Relaxed point defects in Pd7Fe4Ga (Pmmm)

Each is one defect in a periodic cell, named by the atoms that it adds and removes. Nearby atoms may have rearranged, and its site needn't be the most stable one. Unless it was free, the lattice is the bulk crystal's, which may come from another functional.

One interstitial H atom (Fe32Ga8HPd56), relaxed in r2SCAN with the lattice free:
97
Lattice="0 7.8392 0 7.4308 -19.5981 0 0 19.5981 -23.2977" pbc="T T T"
Fe 7.423 1.977 -21.338
Pd 5.573 3.919 -21.311
Fe 7.423 5.86 -21.338
Pd 5.581 7.838 -21.311
Fe 3.73 9.78 -21.338
Fe 3.73 13.736 -21.338
Pd 1.861 15.678 -21.316
Pd 1.861 19.597 -21.288
Fe 7.43 -0.001 -19.482
Fe 3.718 7.838 -19.493
Fe 3.724 11.758 -19.482
Fe 0.004 23.517 -19.493
Pd 5.577 1.959 -19.401
Pd 5.577 5.879 -19.401
Pd 1.861 13.72 -19.402
Pd 1.861 17.636 -19.402
Pd 5.583 3.919 -17.469
Ga 3.718 5.878 -17.468
Pd 5.571 7.838 -17.469
Ga 3.718 9.799 -17.468
Pd 1.861 11.758 -17.471
Pd 1.861 15.678 -17.47
Ga 0.004 17.638 -17.468
Ga 0.004 21.556 -17.468
Pd 5.577 1.959 -15.538
Fe 3.72 3.919 -15.451
Pd 5.577 5.879 -15.538
Pd 1.861 9.798 -15.539
Pd 1.861 13.718 -15.539
Fe 0.003 19.597 -15.451
Fe 3.718 7.838 -15.449
Fe 0.004 15.678 -15.449
Pd 5.577 -0.001 -13.635
Fe 3.719 1.959 -13.598
Pd 5.577 3.919 -13.635
Fe 3.719 5.878 -13.598
Pd 1.861 7.838 -13.635
Pd 1.861 11.758 -13.635
Fe 0.004 13.718 -13.598
Fe 0.004 17.638 -13.598
Pd 5.577 -1.961 -11.654
Pd 3.719 -0.001 -11.654
Pd 5.577 1.959 -11.654
Pd 3.719 3.919 -11.654
Pd 1.861 5.879 -11.654
Pd 1.861 9.798 -11.654
Pd 0.004 11.758 -11.654
Pd 0.004 15.678 -11.654
Pd 5.577 -3.92 -9.674
Pd 5.577 -0.001 -9.674
Fe 3.719 1.959 -9.711
Pd 1.861 3.919 -9.674
Fe 3.719 5.879 -9.711
Pd 1.861 7.838 -9.674
Fe 0.004 9.798 -9.711
Fe 0.004 13.718 -9.711
Fe 3.72 -0.001 -7.858
Fe 3.718 3.919 -7.86
Fe 0.003 7.838 -7.858
Fe 0.004 11.758 -7.86
Pd 5.577 -5.88 -7.771
Pd 5.577 -1.961 -7.771
Pd 1.861 1.959 -7.77
Pd 1.861 5.879 -7.77
Pd 5.583 -7.84 -5.84
Pd 5.571 -3.92 -5.84
Ga 3.718 -1.96 -5.841
Ga 3.718 1.958 -5.841
Pd 1.861 3.919 -5.839
Ga 0.004 5.879 -5.841
Pd 1.861 7.838 -5.838
Ga 0.004 9.797 -5.841
Pd 5.577 -9.8 -3.908
Pd 5.577 -5.88 -3.908
Pd 1.861 1.961 -3.907
Pd 1.861 5.877 -3.907
Fe 7.43 -11.76 -3.827
Fe 3.718 -3.92 -3.816
Fe 3.724 -0.001 -3.827
Fe 0.004 3.919 -3.816
Fe 7.423 -17.621 -1.971
Fe 7.423 -13.738 -1.971
Pd 5.581 -11.76 -1.998
Pd 5.573 -7.84 -1.998
Fe 3.73 -5.862 -1.971
Fe 3.73 -1.979 -1.971
Pd 1.861 -0.001 -2.021
Pd 1.861 3.919 -1.993
Pd 7.426 -15.679 -0.006
Pd 5.577 -13.72 -0.006
Pd 7.413 -11.76 -0.006
Pd 5.577 -9.8 -0.006
Pd 3.74 -7.84 -0.006
Pd 3.727 -3.92 -0.006
Pd 1.861 -1.981 -0.006
H 1.861 -0.001 -0.006
Pd 1.861 1.979 -0.006
